Relaxed structures: Ag9In4 with Au on 11 of 36 Ag sites

The cell and atoms relaxed within their starting symmetry. The learned potential PET-MAD chose the sites of any additives.

The crystal (Ag25Au11In16), relaxed in r2SCAN:
{"group": "Cm", "cell": {"a": 14.071, "b": 14.046, "c": 9.933, "beta": 90.06}, "sites": [["Ag", "2a", 0.0007, 0.5, 0.1473], ["Ag", "2a", 0.1034, 0, 0.1085], ["Ag", "2a", 0.162, 0.5, 0.3408], ["Ag", "2a", 0.1816, 0, 0.523], ["Ag", "2a", 0.3256, 0.5, 0.8284], ["Ag", "2a", 0.3309, 0, 0.3338], ["Ag", "2a", 0.3912, 0.5, 0.11], ["Ag", "2a", 0.4985, 0.5, 0.6447], ["Ag", "2a", 0.4989, 0.5, 0.3562], ["Ag", "4b", 0.1772, 0.1779, 0.0039], ["Ag", "4b", 0.1784, 0.3233, 0.5019], ["Ag", "4b", 0.3174, 0.1763, 0.5068], ["Ag", "4b", 0.322, 0.3235, 0.0048], ["Ag", "4b", 0.3251, 0.1512, 0.8146], ["Ag", "4b", 0.498, 0.3947, 0.8979], ["Ag", "4b", 0.4991, 0.3258, 0.1739], ["Ag", "4b", 0.4996, 0.1659, 0.6689], ["Au", "2a", 0.1742, 0, 0.8269], ["Au", "2a", 0.3153, 0.5, 0.5241], ["Au", "2a", 0.4823, 0, 0.8633], ["Au", "4b", 0.0067, 0.1828, 0.4711], ["Au", "4b", 0.1459, 0.3324, 0.1826], ["Au", "4b", 0.1812, 0.3428, 0.8077], ["Au", "4b", 0.3586, 0.1676, 0.1736], ["In", "2a", 0.1288, 0.5, 0.6453], ["In", "2a", 0.1827, 0.5, 0.0206], ["In", "2a", 0.309, 0, 0.0295], ["In", "2a", 0.3755, 0, 0.624], ["In", "4b", 0.0067, 0.3126, 0.9659], ["In", "4b", 0.1361, 0.1674, 0.6881], ["In", "4b", 0.1746, 0.1442, 0.3056], ["In", "4b", 0.3288, 0.3565, 0.314], ["In", "4b", 0.3666, 0.3322, 0.682], ["In", "4b", 0.4978, 0.1291, 0.3736]]}
